Relaxed surfaces of ThGeO4 (I41/a)

Miller indices refer to the conventional cell with roughly a = 5.2 Å, c = 11.6 Å. A slab's termination, or an adsorbate's site, needn't be the most stable one. Unless it was free, the lattice is the bulk crystal's, which may come from another functional.

A (112) slab (8 Ge, 32 O and 8 Th atoms), relaxed in r2SCAN:
48
Lattice="6.8309 0 0 0 7.2942 0 0 0 27.5746" pbc="T T F"
O 3.637 0.265 7.96
O 1.284 2.955 8.427
O 3.439 4.755 8.594
O 0.806 5.953 8.765
Th 1.871 0.863 9.031
Th 5.006 6.235 8.998
Ge 1.786 4.483 9.091
O 6.158 1.127 9.186
Ge 5.351 2.46 9.908
O 5.832 4.129 9.971
O 3.628 2.267 10.093
O 3.259 6.753 10.537
O 1.689 4.2 10.921
O 6.064 6.685 11.389
O 1.392 1.268 11.457
O 5.686 2.262 11.793
Ge 6.709 0.811 12.186
Th 6.622 4.622 12.213
Ge 3.201 6.387 12.244
Th 3.074 2.768 12.286
O 4.18 4.909 12.424
O 1.628 5.998 13.008
O 3.711 0.581 13.101
O 1.179 3.078 13.645
O 6.641 0.569 13.93
O 4.109 3.066 14.474
O 6.192 4.944 14.567
O 3.64 6.033 15.151
Th 4.746 0.879 15.289
Ge 4.619 4.554 15.33
Ge 1.111 2.837 15.388
Th 1.198 6.319 15.362
O 2.134 1.385 15.782
O 6.428 2.379 16.117
O 1.756 4.257 16.186
O 6.131 6.742 16.654
O 4.561 4.189 17.038
O 4.192 1.381 17.482
O 1.988 6.812 17.604
Ge 2.469 1.187 17.667
O 1.662 2.52 18.389
Th 5.949 2.784 18.543
Ge 6.034 6.458 18.484
Th 2.814 4.706 18.576
O 0.183 4.989 18.81
O 4.381 6.187 18.981
O 6.537 0.692 19.148
O 4.183 3.382 19.615

A (101) slab (6 Ge, 24 O and 6 Th atoms), relaxed in r2SCAN:
36
Lattice="5.1578 0 0 -2.5789 6.3254 0 0 0 29.2332" pbc="T T F"
O 0.088 3.841 7.771
O 3.118 0.078 8.832
Ge 1.036 2.878 8.807
O 0.552 1.2 9.008
O 2.735 3.109 9.095
Th -1.194 5.259 9.138
O 0.25 3.503 10.429
Th 3.806 1.302 10.482
O 2.202 5.434 10.924
O -0.485 6.251 11.305
Ge 1.414 4.087 11.706
O 2.676 2.877 11.986
O 0.019 1.465 12.516
Ge 1.275 0.257 12.838
O 0.509 4.275 13.202
O -2.061 5.232 13.709
O 2.611 0.795 13.898
Th 3.895 2.885 14.023
Th 1.263 5.56 15.21
O -0.032 1.324 15.335
O 2.061 3.213 15.525
O -0.509 4.171 16.031
Ge 1.304 1.863 16.396
O 2.56 0.654 16.717
O 2.482 5.568 17.248
Ge -1.414 4.358 17.527
O 0.485 2.194 17.928
O 2.956 3.011 18.309
Th 3.93 0.818 18.752
O -0.25 4.942 18.804
Th 1.194 3.186 20.095
O 2.423 5.336 20.138
O 2.027 0.919 20.225
O -0.539 2.041 20.401
Ge -1.036 5.567 20.426
O -0.088 4.604 21.462

A (001) slab (4 Ge, 16 O and 4 Th atoms), relaxed in r2SCAN:
24
Lattice="5.1578 0 0 0 5.1578 0 0 0 26.1077" pbc="T T F"
O 1.625 2.64 7.875
O 3.532 5.097 7.875
Ge 2.579 3.868 8.693
Th 0 1.289 8.755
O 3.874 3.02 9.621
O 1.284 4.717 9.621
O 3.912 0.513 10.722
O 1.246 2.066 10.722
Ge 2.579 1.289 11.607
Th 0 3.868 11.609
O 3.344 2.608 12.514
O 1.814 5.129 12.514
O 0.765 2.608 13.594
O 4.393 5.129 13.594
Ge 0 1.289 14.501
Th 2.579 3.868 14.498
O 1.333 0.513 15.385
O 3.825 2.066 15.385
O 1.295 3.02 16.487
O 3.863 4.717 16.487
Th 2.579 1.289 17.353
Ge 0 3.868 17.415
O 4.204 2.64 18.233
O 0.954 5.097 18.233

A (103) slab (8 Ge, 32 O and 8 Th atoms), relaxed in r2SCAN:
48
Lattice="5.1578 0 0 -2.5789 9.6549 0 0 0 27.7317" pbc="T T F"
O 1.783 0.147 7.943
O 0.169 6.964 7.916
O 0.724 4.148 8.252
Ge -0.718 8.247 8.63
O 4.459 1.101 8.938
Th 1.314 2.187 8.87
Th 1.361 5.842 9.449
O 3.063 7.591 9.546
O 2.794 4.009 9.839
O 0.364 8.428 10.206
Ge 3.869 0.336 10.367
O 2.504 1.388 10.793
O 0.175 2.908 10.938
O -0.466 5.617 11.056
Ge 3.951 3.999 11.152
O -0.016 0.074 11.559
O 2.036 6.253 11.942
Th -1.328 7.73 11.941
Th 1.307 1.899 12.743
O 3.126 3.523 12.652
O -0.033 9.51 13.065
Ge 1.302 5.723 13.471
O 0.567 4.114 13.572
O -0.038 6.854 13.751
O 2.617 8.356 13.981
O 4.591 1.441 14.159
Ge 1.277 9.487 14.261
O 2.612 5.7 14.666
Th 3.851 3.655 14.989
O 2.031 2.032 15.079
Th -1.25 7.48 15.79
O 0.543 8.957 15.79
O 0.016 5.481 16.172
Ge 1.206 1.556 16.579
O -2.113 9.593 16.676
O -0.175 2.647 16.794
O 2.654 4.167 16.939
Ge 1.288 5.219 17.364
O 2.215 6.782 17.526
O 2.364 1.546 17.892
O -0.484 7.618 18.186
Th 1.218 9.368 18.282
O 0.699 4.454 18.794
Th 3.844 3.368 18.862
Ge 3.297 6.962 19.102
O 4.434 1.407 19.479
O 3.375 5.407 19.788
O 2.41 8.246 19.816

A (110) slab (6 Ge, 24 O and 6 Th atoms), relaxed in r2SCAN:
36
Lattice="6.8309 0 0 -2.9364 6.1676 0 0 0 25.5066" pbc="T T F"
O 2.038 4.475 7.603
O -0.677 5.127 8.078
Th 0.148 3.162 8.219
O -0.029 0.707 8.374
O 4.798 2.655 8.505
Ge 2.614 5.686 8.65
O 2.107 2.292 9.465
O 4.298 0.107 9.774
Ge 3.715 2.943 9.797
Th -1.091 6.151 9.893
O 3.565 4.766 10.035
O -0.285 3.875 10.407
O 0.243 1.335 11.435
O 4.168 2.322 11.41
Th 5.131 0.04 11.95
Ge 0.253 3.055 11.872
O -0.207 6.058 12.21
O 1.782 3.883 12.295
O 4.06 5.368 13.211
O -0.782 3.194 13.296
Ge 1.694 0.029 13.634
Th 3.647 3.043 13.557
O 4.61 0.762 14.097
O 1.705 1.748 14.072
O -0.704 5.376 15.1
O 2.277 4.486 15.472
Th 0.102 3.101 15.614
Ge 5.063 0.141 15.709
O 4.48 2.977 15.732
O -0.16 0.791 16.041
Ge 3.228 3.565 16.857
O 3.98 0.429 17.001
O 1.977 2.377 17.132
Th -1.137 6.089 17.288
O -0.312 4.124 17.428
O 3.803 4.777 17.904

A (314) slab (16 Ge, 64 O and 16 Th atoms), relaxed in r2SCAN:
96
Lattice="6.8309 0 0 -2.9364 15.8387 0 0 0 28.789" pbc="T T F"
O 0.52 13.739 7.746
O 3.663 0.717 8.497
O -2.029 14.926 8.668
Th 2.237 14.945 8.802
Ge -0.762 13.705 8.867
O 2.785 12.899 9.148
O -1.373 9.246 9.226
Th 1.92 1.063 9.683
O -1.182 12.213 9.677
O 6.233 1.158 9.894
O 1.34 3.201 9.904
O 2.835 10.173 10.165
O 0.156 14.585 10.328
Ge 4.194 9.079 10.358
Th 0.414 10.231 10.351
O 0.896 8.22 10.641
O 3.446 4.737 10.894
Th 3.606 12.267 10.999
Ge 5.404 1.988 11.14
O 3.785 7.571 11.12
O 3.679 1.707 11.202
Ge 1.827 4.19 11.239
O 3.025 14.542 11.247
O 1.212 12.311 11.539
O 0.761 5.544 11.677
O -1.76 9.997 11.77
O 5.844 3.512 11.85
Th 5.1 5.747 11.922
Ge 0.256 13.723 11.91
O 1.427 0.286 12.009
O -1.356 13.167 12.403
Ge 3.799 15.439 12.523
Th 1.705 7.538 12.559
O 1.732 3.115 12.715
O 1.058 9.882 12.667
O 5.732 1.101 12.785
O -0.734 7.685 13.005
O 0.773 14.853 13.19
Th 3.093 1.333 13.434
O 3.283 5.698 13.4
Ge 5.141 9.108 13.373
O 3.224 11.598 13.434
O 3.533 8.606 13.841
Ge 1.65 10.931 13.95
O 3.706 14.532 14.033
Th -0.149 3.098 14.165
O -0.805 5.288 14.245
O 4.206 3.232 14.358
O 0.678 12.364 14.431
O -1.142 10.307 14.544
Th -1.798 12.497 14.624
O 1.177 1.063 14.756
Ge 3.233 4.665 14.839
O 1.35 6.989 14.948
O 1.66 3.997 15.355
Ge -0.257 6.487 15.416
O 1.6 9.897 15.389
Th 1.791 14.263 15.355
O 4.11 0.743 15.599
O -1.213 7.91 15.784
O -0.848 14.494 16.004
O 3.826 5.713 16.122
O 3.152 12.48 16.074
Th 3.178 8.057 16.23
Ge 1.084 0.156 16.266
O 6.24 2.428 16.386
O 3.456 15.309 16.78
Ge 4.628 1.872 16.879
Th -0.216 9.848 16.867
O -0.96 12.084 16.939
O -0.187 5.598 17.019
O 4.123 10.051 17.112
O 3.672 3.284 17.25
O 1.859 1.054 17.542
Ge 3.057 11.405 17.55
Ge -0.52 13.607 17.649
O 1.205 13.888 17.587
O 1.099 8.025 17.669
Th 1.278 3.328 17.79
O 1.437 10.858 17.895
O 3.988 7.375 18.148
Th 4.47 5.365 18.438
Ge 0.689 6.517 18.431
O 4.728 1.01 18.461
O 2.049 5.422 18.624
O 3.543 12.394 18.885
O -1.35 14.438 18.895
O 6.065 3.383 19.112
Th 2.964 14.532 19.106
O 2.099 2.697 19.641
O -0.574 6.35 19.563
Ge 5.645 1.89 19.922
Th 2.647 0.651 19.987
O 0.081 0.669 20.121
O 1.221 14.879 20.292
O 4.364 1.856 21.044

A (312) slab (14 Ge, 56 O and 14 Th atoms), relaxed in r2SCAN:
84
Lattice="6.8309 0 0 -0.9581 14.3304 0 0 0 26.6076" pbc="T T F"
Th 0.636 1.746 7.996
O 5.822 3.322 8.049
O 2.046 9.968 8.021
O 2.726 0.613 8.075
O 5.187 8.675 8.276
O 5.646 0.524 8.489
Ge 3.562 9.205 8.559
O 1.798 3.41 8.653
O -0.226 6.018 8.683
O 2.771 7.695 9.098
Ge 4.068 0.71 9.191
Ge 5.76 4.573 9.242
Th 0.355 7.998 9.309
Th 1.577 11.729 9.572
O 3.891 10.632 9.676
O -0.199 13.017 9.727
O 4.175 5.019 9.985
O 1.063 1.417 10.226
O -0.159 10.229 10.185
O 2.836 13.527 10.213
O 4.054 2.01 10.444
Th 2.225 3.494 10.746
O -0.216 3.904 10.683
Ge 5.126 10.557 10.988
Ge -0.319 14.222 10.981
Th 3.704 6.994 11.139
O 6.114 6.927 11.156
O 1.68 8.49 11.325
O 1.79 5.79 11.686
O 2.183 11.214 11.734
O 5.981 0.335 11.821
O 4.623 9.111 11.864
O 5.081 11.962 12.027
Th 5.641 2.626 12.341
O 0.772 13.644 12.262
Ge 0.26 6.265 12.468
Th 3.182 13.36 12.55
Ge 1.687 9.712 12.588
O 1.221 2.326 12.727
O 3.71 3.984 12.807
O 3.803 1.227 13.328
O -0.318 4.783 13.258
O 4.243 6.632 13.349
O 0.123 10.189 13.28
O 0.216 7.431 13.8
O 2.704 9.09 13.88
Ge 2.239 1.703 14.02
Ge 3.665 5.151 14.14
Th -0.215 12.387 14.058
Th 5.116 8.79 14.267
O 2.195 12.102 14.346
O 4.717 13.784 14.58
O 6.133 2.304 14.744
O 4.776 11.081 14.787
O 1.742 0.202 14.874
O 2.136 5.625 14.921
O 2.246 2.926 15.283
Th 0.221 4.422 15.469
O 4.643 4.489 15.451
Ge 5.63 0.859 15.62
Ge 3.287 11.524 15.626
O 4.141 7.512 15.925
Th 1.701 7.922 15.862
O -0.129 9.406 16.164
O 4.084 1.186 16.423
O 2.862 9.998 16.382
O 0.132 12.219 16.394
O -0.249 6.397 16.623
O 0.034 0.784 16.932
O 3.166 12.729 16.88
Th 1.39 14.017 17.036
Th 3.57 3.418 17.299
Ge 4.997 6.843 17.365
Ge -0.142 10.705 17.417
O 1.154 3.72 17.51
O 4.151 5.397 17.924
Ge 0.364 2.21 18.049
O 2.128 8.006 17.954
O 5.111 10.891 18.118
O 5.57 2.741 18.331
O 1.2 10.803 18.533
O 1.879 1.448 18.587
O 4.935 8.094 18.559
Th 3.289 9.669 18.611

A (102) slab (12 Ge, 48 O and 12 Th atoms), relaxed in r2SCAN:
72
Lattice="5.1578 0 0 0 15.4871 0 0 0 26.722" pbc="T T F"
O 0.665 9.04 7.556
O 1.793 5.015 8.059
O 3.125 12.054 8.422
Th 1.25 7.197 8.546
O 0.181 0.708 8.625
O 2.695 2.241 8.596
Th 1.322 10.91 8.553
O 4.484 6.017 8.857
O 0.569 13.29 8.983
Ge 1.821 3.647 9.062
O 2.698 9.106 9.231
Ge 1.096 14.925 9.304
O 2.801 15.014 9.622
O 0.466 3.24 10.139
Th 3.986 1.555 10.227
O 4.777 10.764 10.239
Th 3.804 12.932 10.338
Ge 3.87 5.61 10.417
O 0.087 8.112 10.459
Ge 3.895 9.264 10.501
O 2.95 4.031 10.564
O 2.474 6.693 10.573
O 2.082 11.497 10.857
O 0.307 15.08 11.034
O 5.094 5.562 11.687
O 2.098 1.431 11.985
O 3.108 9.076 12.072
O 2.746 14.165 12.319
Th 1.296 7.553 12.416
Ge 1.283 11.393 12.421
O 0.005 12.615 12.416
Ge 1.439 15.343 12.44
Th 1.217 3.698 12.483
O 4.613 2.152 12.782
O 0.551 9.843 12.835
O 2.547 5.596 13.135
O 2.611 11.637 13.587
O 4.607 7.389 13.887
O 0.545 15.08 13.94
Th 3.941 13.534 14.239
Ge 3.718 1.889 14.282
O 5.153 4.617 14.306
Ge 3.875 5.839 14.301
Th 3.862 9.68 14.306
O 2.412 3.067 14.403
O 3.06 0.314 14.737
O 2.049 8.157 14.65
O 0.064 11.67 15.035
O 4.851 2.153 15.688
O 3.076 5.735 15.865
O 2.683 10.54 16.149
Ge 1.263 7.968 16.222
O 2.208 13.201 16.158
O 5.071 9.12 16.263
Ge 1.288 11.622 16.305
Th 1.354 4.3 16.384
Th 1.172 0.19 16.495
O 0.381 6.469 16.483
O 4.692 13.993 16.583
O 2.356 2.218 17.1
Ge 4.062 2.307 17.418
O 2.46 8.126 17.491
O 4.589 3.942 17.739
Ge 3.337 13.585 17.66
O 0.674 11.215 17.865
O 4.977 1.038 18.097
O 2.462 14.992 18.126
Th 3.836 6.322 18.169
Th 3.908 10.036 18.176
O 2.033 5.178 18.3
O 3.365 12.217 18.663
O 4.493 8.192 19.166
